Relaxed structures from a DFT study of As on Si's site at the 30° Shockley partial in Si (Fd-3m)

They can include metastable forms and reference structures, such as a clean host or a free molecule. Learned potentials proposed many of the starting structures, and made any amorphous part.

The defect in the dipole's cell (AsSi575, charge +1), relaxed in r2SCAN:
576
Lattice="20.5541 -18.8822 0.9265 19.5229 18.8822 -0.7957 0 0 15.3992" pbc="T T T"
Si 11.992 9.029 -0.32
Si 27.566 9.825 -0.265
Si 16.5 5.888 -0.152
Si 25.381 6.67 -0.176
Si 25.362 9.019 -0.185
Si 14.233 9.808 -0.202
Si 14.261 12.176 -0.183
Si 16.55 3.532 -0.086
Si 23.225 3.53 -0.073
Si 23.172 5.882 -0.125
Si 18.725 6.666 -0.124
Si 18.708 9.023 -0.139
Si 20.931 9.804 -0.134
Si 20.942 12.161 -0.105
Si 16.503 12.949 -0.115
Si 23.16 12.947 -0.131
Si 23.195 15.303 -0.065
Si 21.017 2.74 -0.047
Si 16.566 15.309 -0.046
Si 18.807 16.103 -0.017
Si 12.379 -0.411 0.14
Si 18.913 -0.398 0.081
Si 14.551 0.389 0.067
Si 21.118 0.386 0.061
Si 12.422 -2.779 0.266
Si 25.756 -2.746 0.251
Si 28.086 -6.659 0.402
Si 10.289 -6.035 0.436
Si 10.284 -3.727 0.436
Si 30.32 -3.446 0.442
Si 30.323 -5.839 0.501
Si 8.049 -6.726 0.555
Si 5.879 -2.774 0.671
Si 32.599 -2.733 0.822
Si 5.952 -0.393 0.849
Si 3.788 0.41 0.941
Si 39.554 -0.412 1.072
Si 37.363 0.406 1.108
Si 32.771 -0.376 1.234
Si 4.066 2.764 1.163
Si 6.334 3.53 1.243
Si 6.378 5.895 1.319
Si 33.104 3.609 1.414
Si 33.135 5.953 1.482
Si 8.627 6.648 1.518
Si 28.698 6.72 1.607
Si 28.688 9.057 1.631
Si 10.876 9.84 1.578
Si 9.186 -0.625 1.716
Si 10.95 2.694 1.68
Si 30.897 2.881 1.651
Si 13.136 5.879 1.68
Si 26.503 5.897 1.737
Si 15.358 9.029 1.736
Si 13.173 3.516 1.761
Si 26.545 3.544 1.787
Si 19.842 5.88 1.81
Si 15.367 6.667 1.758
Si 22.059 6.663 1.8
Si 22.038 9.016 1.787
Si 17.59 9.807 1.783
Si 24.254 9.798 1.75
Si 24.255 12.147 1.775
Si 17.61 12.166 1.812
Si 19.839 12.95 1.829
Si 28.82 -0.384 1.941
Si 24.477 0.391 1.938
Si 17.679 2.744 1.862
Si 24.347 2.744 1.852
Si 19.896 3.526 1.867
Si 19.891 15.307 1.901
Si 22.116 16.105 1.884
Si 15.596 -0.4 2.041
Si 22.271 -0.401 1.977
Si 11.246 0.367 2.037
Si 17.801 0.391 2.003
Si 17.972 -16.11 2.087
Si 20.199 -15.316 2.078
Si 20.242 -12.959 2.15
Si 20.177 -3.535 2.113
Si 15.725 -2.753 2.128
Si 22.394 -2.753 2.118
Si 15.824 -12.155 2.202
Si 22.473 -12.177 2.167
Si 15.823 -9.805 2.23
Si 22.487 -9.818 2.196
Si 18.039 -9.025 2.192
Si 24.72 -9.04 2.244
Si 18.015 -6.672 2.18
Si 24.707 -6.678 2.222
Si 13.571 -5.905 2.243
Si 20.233 -5.89 2.169
Si 13.527 -3.552 2.192
Si 26.897 -3.528 2.218
Si 11.387 -9.064 2.348
Si 26.939 -5.891 2.3
Si 9.17 -2.885 2.328
Si 29.123 -2.707 2.3
Si 30.872 0.623 2.267
Si 29.201 -9.851 2.401
Si 11.376 -6.726 2.371
Si 31.449 -6.659 2.461
Si 6.943 -5.957 2.5
Si 6.962 -3.619 2.546
Si 33.7 -5.91 2.659
Si 33.747 -3.541 2.735
Si 7.256 0.365 2.697
Si 36.017 -2.789 2.818
Si 2.72 -0.408 2.86
Si 0.53 0.401 2.912
Si 36.34 -0.437 3.046
As 34.13 0.399 3.13
Si 7.478 2.706 3.151
Si 34.205 2.843 3.309
Si 32.025 6.719 3.424
Si 9.748 3.433 3.536
Si 29.784 3.724 3.543
Si 9.753 5.825 3.477
Si 29.784 6.032 3.544
Si 11.993 9.03 3.532
Si 11.988 6.648 3.577
Si 14.231 9.813 3.649
Si 27.581 9.81 3.585
Si 14.317 2.736 3.728
Si 27.648 2.77 3.714
Si 16.494 5.883 3.699
Si 23.181 5.882 3.722
Si 18.72 6.664 3.727
Si 25.391 6.674 3.671
Si 18.707 9.022 3.711
Si 25.368 9.024 3.664
Si 20.931 9.806 3.715
Si 14.254 12.183 3.675
Si 20.947 12.163 3.743
Si 16.497 12.95 3.74
Si 23.169 12.949 3.716
Si 27.692 0.402 3.839
Si 21.025 2.741 3.801
Si 16.543 3.526 3.767
Si 23.233 3.528 3.775
Si 16.554 15.309 3.824
Si 23.217 15.307 3.78
Si 18.793 16.102 3.841
Si 18.955 -0.396 3.919
Si 25.52 -0.4 3.913
Si 14.438 0.386 3.949
Si 21.16 0.389 3.899
Si 21.28 -16.114 3.997
Si 16.911 -15.311 4.045
Si 23.522 -15.32 4.022
Si 19.056 -2.749 4.027
Si 12.225 -0.429 4.047
Si 23.578 -12.961 4.096
Si 16.918 -12.95 4.112
Si 19.142 -12.171 4.085
Si 19.145 -9.813 4.114
Si 21.37 -9.033 4.118
Si 21.349 -6.676 4.103
Si 16.903 -5.891 4.105
Si 23.575 -5.898 4.131
Si 16.848 -3.538 4.052
Si 23.522 -3.542 4.065
Si 12.415 -2.775 4.123
Si 25.743 -2.747 4.106
Si 25.82 -12.187 4.161
Si 12.509 -9.831 4.245
Si 25.844 -9.819 4.183
Si 14.714 -9.027 4.164
Si 14.693 -6.678 4.156
Si 28.085 -9.04 4.299
Si 28.091 -6.66 4.251
Si 10.245 -5.915 4.293
Si 30.331 -5.843 4.349
Si 10.225 -3.554 4.3
Si 30.339 -3.454 4.286
Si 8.046 -6.726 4.407
Si 5.919 -2.793 4.513
Si 6.133 -0.431 4.636
Si 32.63 -2.747 4.657
Si 3.925 0.392 4.745
Si 30.916 0.623 4.721
Si 39.497 -0.412 4.954
Si 37.305 0.405 5.041
Si 4.085 2.755 5.003
Si 32.949 -0.415 5.064
Si 6.348 3.52 5.077
Si 6.386 5.888 5.16
Si 33.123 3.615 5.276
Si 33.142 5.958 5.323
Si 30.921 2.873 5.376
Si 8.632 6.646 5.363
Si 10.874 9.84 5.429
Si 10.922 2.68 5.545
Si 13.126 5.869 5.533
Si 28.694 6.724 5.508
Si 28.687 9.06 5.506
Si 13.158 3.501 5.616
Si 26.538 3.548 5.639
Si 26.498 5.9 5.594
Si 15.36 6.66 5.608
Si 22.061 6.663 5.646
Si 15.356 9.024 5.584
Si 22.038 9.015 5.636
Si 17.59 9.803 5.632
Si 24.253 9.796 5.6
Si 24.251 12.144 5.63
Si 28.976 -0.366 5.695
Si 17.683 2.745 5.708
Si 24.342 2.745 5.71
Si 19.899 3.527 5.714
Si 19.844 5.881 5.657
Si 17.613 12.163 5.66
Si 19.843 12.949 5.676
Si 19.898 15.306 5.746
Si 22.125 16.106 5.724
Si 15.631 -0.4 5.846
Si 17.827 0.393 5.824
Si 24.441 0.391 5.834
Si 20.192 -15.315 5.937
Si 22.246 -0.402 5.855
Si 17.963 -16.11 5.966
Si 20.239 -12.958 6.005
Si 22.469 -12.172 6.021
Si 22.488 -9.813 6.047
Si 18.04 -9.024 6.044
Si 18.014 -6.671 6.033
Si 20.231 -5.89 6.022
Si 13.534 -3.555 6.041
Si 20.174 -3.536 5.965
Si 15.731 -2.754 5.97
Si 22.39 -2.754 5.971
Si 11.088 0.348 5.987
Si 15.829 -12.152 6.053
Si 15.824 -9.803 6.08
Si 24.722 -9.034 6.095
Si 24.714 -6.67 6.071
Si 13.576 -5.908 6.085
Si 26.949 -5.88 6.147
Si 26.914 -3.513 6.064
Si 29.152 -2.696 6.137
Si 11.387 -9.067 6.174
Si 11.379 -6.73 6.172
Si 29.201 -9.853 6.251
Si 31.444 -6.659 6.317
Si 9.144 -2.874 6.306
Si 6.937 -5.96 6.355
Si 6.944 -3.623 6.425
Si 33.689 -5.901 6.519
Si 33.734 -3.532 6.609
Si 35.997 -2.771 6.681
Si 2.777 -0.406 6.655
Si 0.584 0.4 6.723
Si 7.09 0.394 6.651
Si 36.16 -0.409 6.942
Si 9.141 -0.622 6.961
Si 7.449 2.724 7.021
Si 33.963 0.43 7.052
Si 34.167 2.79 7.177
Si 9.746 5.83 7.331
Si 32.029 6.717 7.274
Si 9.733 3.441 7.393
Si 29.844 3.549 7.386
Si 29.829 5.909 7.387
Si 11.984 6.649 7.428
Si 11.992 9.029 7.381
Si 27.566 9.825 7.435
Si 16.499 5.888 7.548
Si 25.381 6.671 7.524
Si 25.362 9.019 7.515
Si 14.232 9.809 7.496
Si 14.259 12.177 7.519
Si 27.846 0.42 7.636
Si 14.331 2.736 7.574
Si 27.656 2.765 7.557
Si 16.55 3.532 7.614
Si 23.225 3.53 7.627
Si 23.172 5.882 7.574
Si 18.725 6.666 7.576
Si 18.707 9.023 7.561
Si 20.931 9.805 7.565
Si 20.941 12.161 7.595
Si 16.502 12.95 7.585
Si 23.16 12.948 7.568
Si 23.195 15.304 7.635
Si 25.633 -0.397 7.731
Si 21.017 2.74 7.653
Si 16.563 15.308 7.662
Si 18.804 16.105 7.684
Si 21.293 -16.115 7.842
Si 12.379 -0.411 7.84
Si 18.913 -0.398 7.781
Si 14.551 0.389 7.767
Si 21.118 0.387 7.76
Si 16.867 -15.31 7.906
Si 23.533 -15.323 7.862
Si 23.583 -12.963 7.94
Si 19.135 -12.17 7.938
Si 16.84 -3.536 7.904
Si 23.531 -3.536 7.913
Si 19.048 -2.75 7.879
Si 16.912 -12.953 7.966
Si 25.825 -12.193 8.005
Si 19.147 -9.813 7.965
Si 25.845 -9.824 8.03
Si 14.708 -9.032 8.016
Si 21.372 -9.031 7.969
Si 14.683 -6.682 8.008
Si 21.355 -6.673 7.953
Si 16.893 -5.89 7.957
Si 23.581 -5.893 7.98
Si 12.422 -2.779 7.965
Si 25.757 -2.746 7.952
Si 12.495 -9.818 8.094
Si 28.084 -9.042 8.148
Si 28.087 -6.661 8.102
Si 10.289 -6.035 8.135
Si 10.284 -3.727 8.136
Si 30.327 -3.447 8.145
Si 30.322 -5.838 8.203
Si 8.049 -6.726 8.255
Si 5.878 -2.774 8.371
Si 32.596 -2.72 8.531
Si 5.95 -0.393 8.548
Si 3.785 0.41 8.641
Si 39.554 -0.41 8.769
Si 37.365 0.399 8.826
Si 4.065 2.764 8.863
Si 6.334 3.53 8.943
Si 32.815 -0.379 8.98
Si 6.377 5.894 9.019
Si 33.112 3.613 9.139
Si 33.135 5.951 9.181
Si 8.626 6.647 9.217
Si 28.699 6.719 9.309
Si 28.688 9.057 9.331
Si 10.875 9.839 9.278
Si 9.185 -0.625 9.417
Si 10.95 2.694 9.38
Si 30.905 2.875 9.353
Si 13.136 5.879 9.379
Si 26.504 5.897 9.437
Si 15.357 9.03 9.435
Si 24.254 9.798 9.45
Si 13.173 3.516 9.461
Si 26.545 3.544 9.488
Si 19.842 5.88 9.51
Si 15.367 6.667 9.457
Si 22.059 6.663 9.5
Si 22.038 9.016 9.487
Si 17.59 9.807 9.483
Si 24.255 12.147 9.475
Si 17.609 12.166 9.512
Si 19.838 12.951 9.529
Si 28.828 -0.379 9.643
Si 24.477 0.391 9.638
Si 17.679 2.744 9.562
Si 24.348 2.744 9.552
Si 19.896 3.526 9.567
Si 19.89 15.308 9.601
Si 22.114 16.106 9.583
Si 15.596 -0.4 9.741
Si 22.272 -0.401 9.676
Si 11.245 0.367 9.736
Si 17.801 0.391 9.703
Si 17.969 -16.114 9.799
Si 20.193 -15.317 9.78
Si 20.178 -3.535 9.812
Si 15.725 -2.753 9.828
Si 22.395 -2.753 9.817
Si 20.242 -12.96 9.851
Si 15.823 -12.153 9.906
Si 22.472 -12.177 9.867
Si 15.823 -9.805 9.93
Si 22.487 -9.818 9.896
Si 18.039 -9.024 9.892
Si 24.72 -9.04 9.943
Si 18.016 -6.671 9.879
Si 24.708 -6.678 9.922
Si 13.571 -5.905 9.942
Si 20.233 -5.889 9.869
Si 13.527 -3.552 9.892
Si 26.9 -3.528 9.918
Si 11.388 -9.065 10.048
Si 26.939 -5.891 10
Si 9.17 -2.885 10.028
Si 29.124 -2.705 10
Si 30.886 0.616 9.961
Si 29.2 -9.852 10.101
Si 11.376 -6.727 10.07
Si 31.45 -6.661 10.162
Si 6.943 -5.957 10.2
Si 6.961 -3.619 10.246
Si 33.699 -5.907 10.36
Si 33.746 -3.543 10.437
Si 7.254 0.365 10.397
Si 36.013 -2.776 10.517
Si 2.717 -0.408 10.56
Si 0.527 0.4 10.613
Si 36.289 -0.422 10.739
Si 34.127 0.384 10.829
Si 7.478 2.705 10.851
Si 34.201 2.765 11.009
Si 32.026 6.719 11.124
Si 9.748 3.433 11.236
Si 29.789 3.719 11.243
Si 9.753 5.824 11.176
Si 29.787 6.027 11.244
Si 11.992 9.029 11.231
Si 11.988 6.648 11.277
Si 14.231 9.812 11.349
Si 27.582 9.81 11.284
Si 14.317 2.736 11.427
Si 27.651 2.769 11.414
Si 16.494 5.884 11.399
Si 23.182 5.882 11.422
Si 18.72 6.665 11.427
Si 25.392 6.674 11.37
Si 18.707 9.022 11.41
Si 25.368 9.023 11.364
Si 20.931 9.806 11.415
Si 14.254 12.181 11.372
Si 20.947 12.163 11.442
Si 23.169 12.95 11.416
Si 16.496 12.951 11.439
Si 27.693 0.402 11.538
Si 21.026 2.741 11.5
Si 16.543 3.526 11.466
Si 23.233 3.528 11.475
Si 16.552 15.31 11.514
Si 23.217 15.307 11.479
Si 18.79 16.105 11.539
Si 18.956 -0.395 11.619
Si 25.522 -0.399 11.612
Si 14.438 0.386 11.648
Si 21.16 0.389 11.598
Si 21.278 -16.115 11.696
Si 16.884 -15.311 11.745
Si 23.52 -15.321 11.721
Si 19.056 -2.749 11.727
Si 12.225 -0.429 11.746
Si 16.92 -12.955 11.811
Si 23.577 -12.962 11.795
Si 19.139 -12.17 11.785
Si 19.146 -9.813 11.814
Si 21.37 -9.032 11.818
Si 21.35 -6.676 11.803
Si 16.903 -5.891 11.805
Si 23.576 -5.898 11.831
Si 16.849 -3.538 11.752
Si 23.523 -3.542 11.765
Si 12.415 -2.775 11.823
Si 25.743 -2.746 11.805
Si 25.819 -12.187 11.861
Si 12.51 -9.832 11.944
Si 25.843 -9.82 11.882
Si 14.714 -9.026 11.864
Si 14.693 -6.678 11.855
Si 28.084 -9.041 11.998
Si 28.091 -6.661 11.95
Si 10.245 -5.916 11.992
Si 30.329 -5.843 12.047
Si 10.225 -3.555 11.999
Si 30.341 -3.455 11.986
Si 8.046 -6.726 12.107
Si 5.919 -2.793 12.213
Si 6.131 -0.431 12.337
Si 32.625 -2.739 12.356
Si 3.923 0.392 12.446
Si 30.93 0.613 12.417
Si 32.977 -0.409 12.723
Si 39.493 -0.41 12.657
Si 37.301 0.399 12.72
Si 4.085 2.755 12.702
Si 6.348 3.519 12.776
Si 33.129 3.617 12.949
Si 6.386 5.888 12.859
Si 33.141 5.953 13.023
Si 30.931 2.865 13.071
Si 8.632 6.645 13.063
Si 10.874 9.84 13.128
Si 10.922 2.68 13.244
Si 13.126 5.869 13.233
Si 28.695 6.723 13.206
Si 28.688 9.059 13.205
Si 13.158 3.501 13.315
Si 26.539 3.547 13.337
Si 26.499 5.899 13.294
Si 15.361 6.66 13.308
Si 22.061 6.663 13.346
Si 15.356 9.024 13.283
Si 22.038 9.015 13.335
Si 17.59 9.803 13.332
Si 24.253 9.796 13.299
Si 24.251 12.144 13.329
Si 28.983 -0.359 13.391
Si 17.684 2.745 13.408
Si 24.343 2.745 13.41
Si 19.899 3.527 13.414
Si 19.844 5.881 13.357
Si 17.613 12.163 13.358
Si 19.843 12.949 13.375
Si 19.898 15.307 13.442
Si 22.125 16.106 13.424
Si 15.631 -0.4 13.546
Si 17.827 0.393 13.524
Si 24.442 0.391 13.533
Si 20.186 -15.316 13.635
Si 22.246 -0.402 13.555
Si 17.958 -16.114 13.653
Si 20.238 -12.959 13.703
Si 15.827 -12.151 13.748
Si 22.468 -12.172 13.72
Si 22.487 -9.813 13.747
Si 18.04 -9.023 13.743
Si 18.014 -6.671 13.733
Si 20.231 -5.89 13.722
Si 13.534 -3.556 13.74
Si 20.174 -3.536 13.665
Si 15.731 -2.754 13.669
Si 22.39 -2.754 13.67
Si 11.089 0.348 13.686
Si 15.824 -9.803 13.779
Si 24.721 -9.034 13.795
Si 24.714 -6.671 13.77
Si 13.576 -5.908 13.785
Si 26.948 -5.88 13.845
Si 26.915 -3.513 13.763
Si 29.15 -2.69 13.831
Si 29.201 -9.854 13.95
Si 11.388 -9.068 13.874
Si 11.38 -6.731 13.872
Si 31.445 -6.659 14.014
Si 9.144 -2.875 14.005
Si 6.937 -5.96 14.054
Si 6.944 -3.623 14.124
Si 33.691 -5.904 14.217
Si 33.735 -3.536 14.295
Si 35.996 -2.772 14.373
Si 2.777 -0.407 14.358
Si 0.583 0.399 14.422
Si 7.091 0.394 14.351
Si 36.157 -0.41 14.63
Si 9.141 -0.622 14.66
Si 33.956 0.429 14.729
Si 7.449 2.724 14.721
Si 34.165 2.788 14.856
Si 9.746 5.83 15.03
Si 32.029 6.716 14.97
Si 9.733 3.442 15.092
Si 29.845 3.547 15.074
Si 29.83 5.908 15.086
Si 11.984 6.649 15.128
Si 27.845 0.42 15.329
Si 14.331 2.736 15.273
Si 27.656 2.766 15.256
Si 25.633 -0.397 15.431
Si 21.293 -16.115 15.537
Si 16.866 -15.31 15.594
Si 23.533 -15.323 15.561
Si 23.583 -12.963 15.638
Si 19.135 -12.171 15.636
Si 16.84 -3.537 15.604
Si 23.53 -3.536 15.612
Si 19.048 -2.751 15.578
Si 16.912 -12.954 15.66
Si 25.826 -12.193 15.705
Si 19.147 -9.814 15.664
Si 25.845 -9.824 15.729
Si 14.708 -9.032 15.715
Si 21.371 -9.031 15.668
Si 14.683 -6.682 15.708
Si 21.355 -6.674 15.652
Si 16.893 -5.891 15.657
Si 23.581 -5.893 15.679
Si 12.495 -9.819 15.796
Si 28.084 -9.041 15.847
